Relaxed crystal structures

Co3Se4O10Cl2 (C2/m), relaxed in r2SCAN:
{"group": "C2/m", "cell": {"a": 7.248, "b": 13.876, "c": 5.864, "beta": 107.41}, "sites": [["Co", "2a", 0, 0, 0], ["Co", "4h", 0, 0.1278, 0.5], ["Se", "8j", 0.1526, 0.3392, 0.7752], ["Cl", "4i", 0.2103, 0, 0.7479], ["O", "4h", 0, 0.3884, 0.5], ["O", "8j", 0.1383, 0.1078, 0.2364], ["O", "8j", 0.1872, 0.2249, 0.7118]]}

Rb2CoO3 (Cmcm), relaxed in r2SCAN:
{"group": "Cmcm", "cell": {"a": 12.247, "b": 6.654, "c": 5.841}, "sites": [["Rb", "8g", 0.1506, 0.2813, 0.25], ["Co", "4c", 0, 0.8359, 0.25], ["O", "4a", 0, 0, 0], ["O", "8g", 0.1217, 0.6991, 0.25]]}

Cs2Co2O5 (Cmce), relaxed in r2SCAN:
{"group": "Cmce", "cell": {"a": 5.981, "b": 15.786, "c": 7.87}, "sites": [["Cs", "8f", 0, 0.1449, 0.5943], ["Co", "8f", 0, 0.0939, 0.1243], ["O", "4a", 0, 0, 0], ["O", "8e", 0.25, 0.0947, 0.25], ["O", "8f", 0, 0.1768, 0.9842]]}

Cs2CoSiO5 (Aem2), relaxed in r2SCAN:
{"group": "Aem2", "cell": {"a": 8.278, "b": 5.575, "c": 15.546}, "sites": [["Cs", "4c", 0.2848, 0.25, 0.148], ["Cs", "4c", 0.1481, 0.25, 0.8403], ["Co", "4c", 0.8896, 0.25, 0.0413], ["Si", "4c", 0.6088, 0.25, 0.9105], ["O", "4a", 0, 0, 0.0011], ["O", "4b", 0.5, 0, 0.9025], ["O", "4c", 0.6755, 0.25, 0.0107], ["O", "4c", 0.8897, 0.25, 0.1513], ["O", "4c", 0.7445, 0.25, 0.8388]]}
